Relaxed surfaces of Ni4In (I4/m)

Miller indices refer to the conventional cell with roughly a = 5.8 Å, c = 3.7 Å. A slab's termination, or an adsorbate's site, needn't be the most stable one. Unless it was free, the lattice is the bulk crystal's, which may come from another functional.

A (121) slab (5 In and 20 Ni atoms, net moment 10.4 μB), relaxed in r2SCAN:
25
Lattice="4.4781 0 0 -2.2128 6.4786 0 0 0 22.9525" pbc="T T F"
In 3.762 1.27 6.95
Ni 1.545 2.622 7.332
Ni -0.782 3.917 7.343
Ni 1.547 5.117 7.325
Ni -0.713 6.36 7.363
Ni 2.917 0.072 9.331
Ni 0.791 1.239 9.298
Ni -1.471 5.23 9.295
Ni 2.998 2.513 9.371
In 0.757 3.887 9.448
Ni 2.249 1.351 11.345
In 0 0 11.476
Ni -0.107 2.603 11.483
Ni 2.372 3.876 11.47
Ni 0.016 5.128 11.607
In 1.508 2.592 13.505
Ni -0.733 3.965 13.582
Ni -0.652 6.406 13.621
Ni 3.737 1.249 13.658
Ni 1.475 5.239 13.654
Ni 2.978 0.119 15.589
Ni 0.718 1.362 15.628
Ni 3.048 2.561 15.609
Ni 0.72 3.856 15.621
In -1.497 5.208 16.002

A (100) slab (4 In and 16 Ni atoms, net moment 7.4 μB), relaxed in r2SCAN:
20
Lattice="3.6777 0 0 0 5.7744 0 0 0 25.1592" pbc="T T F"
Ni 0 3.257 7.368
In 0 0.022 7.953
Ni 1.839 1.865 7.971
Ni 1.839 4.071 8.8
Ni 0 2.302 9.437
Ni 1.839 0.496 10.015
Ni 0 4.733 10.556
In 1.839 2.908 11.152
Ni 0 1.082 11.656
Ni 1.839 5.261 12.21
Ni 0 3.4 12.949
Ni 1.839 1.806 13.503
In 0 5.754 14.007
Ni 1.839 3.929 14.603
Ni 0 2.391 15.144
Ni 1.839 0.585 15.722
Ni 0 4.59 16.359
Ni 0 1.022 17.189
In 1.839 2.865 17.206
Ni 1.839 5.405 17.791

A (231) slab (14 In and 56 Ni atoms, net moment 29.5 μB), relaxed in r2SCAN:
70
Lattice="4.4781 0 0 -1.4052 18.6496 0 0 0 24.6184" pbc="T T F"
In -1.386 18.578 7.159
Ni 1.586 7.932 7.739
Ni 0.872 17.212 7.695
Ni 3.849 6.847 7.914
Ni 3.115 16.044 7.873
Ni 1.484 5.616 8.158
Ni 0.766 14.881 8.156
In 1.565 2.987 8.299
In 0.831 12.243 8.289
Ni 3.816 4.393 8.406
Ni 3.096 13.637 8.423
Ni 3.803 1.734 8.984
Ni 3.055 11.049 9.019
Ni 1.606 0.514 9.183
Ni 0.854 9.788 9.218
Ni 3.065 8.686 9.417
Ni 2.236 17.956 9.573
Ni 0.82 7.366 9.822
Ni 0.066 16.653 9.786
In 3.032 6.075 10.211
In 2.304 15.368 10.208
Ni 0.788 4.709 10.417
Ni 0.068 14.003 10.422
Ni 3.058 3.443 10.604
Ni 2.311 12.736 10.617
Ni 0.736 2.31 10.884
Ni -0.011 11.613 10.905
Ni 3.065 1.043 11.189
Ni 2.304 10.319 11.205
In 0.054 9.069 11.618
In -0.594 18.411 11.589
Ni 2.289 7.783 12.023
Ni 1.62 17.1 12.034
Ni 0.165 6.515 12.166
Ni -0.524 15.849 12.152
Ni 2.153 5.264 12.452
Ni 1.437 14.579 12.466
Ni 0.029 3.995 12.595
Ni -0.707 13.328 12.585
In 2.264 2.709 13.001
In 1.507 12.017 13.03
Ni 0.013 1.459 13.414
Ni -0.747 10.735 13.43
Ni 2.328 0.165 13.714
Ni 1.582 9.468 13.734
Ni 3.738 8.336 14.015
Ni 3.08 17.692 14.002
Ni 1.53 7.07 14.201
Ni 0.844 16.425 14.197
In 3.764 5.704 14.408
In 3.087 15.06 14.411
Ni 1.498 4.412 14.796
Ni 0.846 13.775 14.832
Ni 3.154 12.472 15.046
Ni 3.731 3.093 15.202
Ni 1.464 1.99 15.4
Ni 0.712 11.265 15.436
Ni 3.741 0.729 15.599
Ni 2.993 10.044 15.635
Ni 2.98 7.386 16.212
Ni 2.294 16.791 16.196
In 0.753 8.792 16.32
In 0.082 18.185 16.329
Ni 0.834 6.162 16.461
Ni 0.147 15.547 16.462
Ni 2.947 4.931 16.704
Ni 2.275 14.385 16.745
Ni 0.731 3.847 16.879
Ni 0.041 13.216 16.923
In 2.298 11.85 17.46

A (110) slab (3 In and 12 Ni atoms, net moment 5.7 μB), relaxed in r2SCAN with the first 5 atoms held:
15
Lattice="3.6777 0 0 1.8388 4.0831 0 0 0 25.6729" pbc="T T F"
Ni 1.839 1.641 11.253
Ni 3.678 3.167 11.978
Ni 3.678 0.916 12.779
Ni 1.839 2.442 13.503
In 1.839 0 14.42
Ni 3.678 1.573 7.33
Ni 1.839 3.182 7.929
Ni 1.839 0.797 8.558
Ni 3.678 2.437 9.443
In 3.678 0.009 10.345
Ni 3.678 1.634 15.304
Ni 1.839 3.157 16.054
Ni 1.839 0.906 16.891
Ni 3.678 2.489 17.514
In 3.678 0.002 18.537
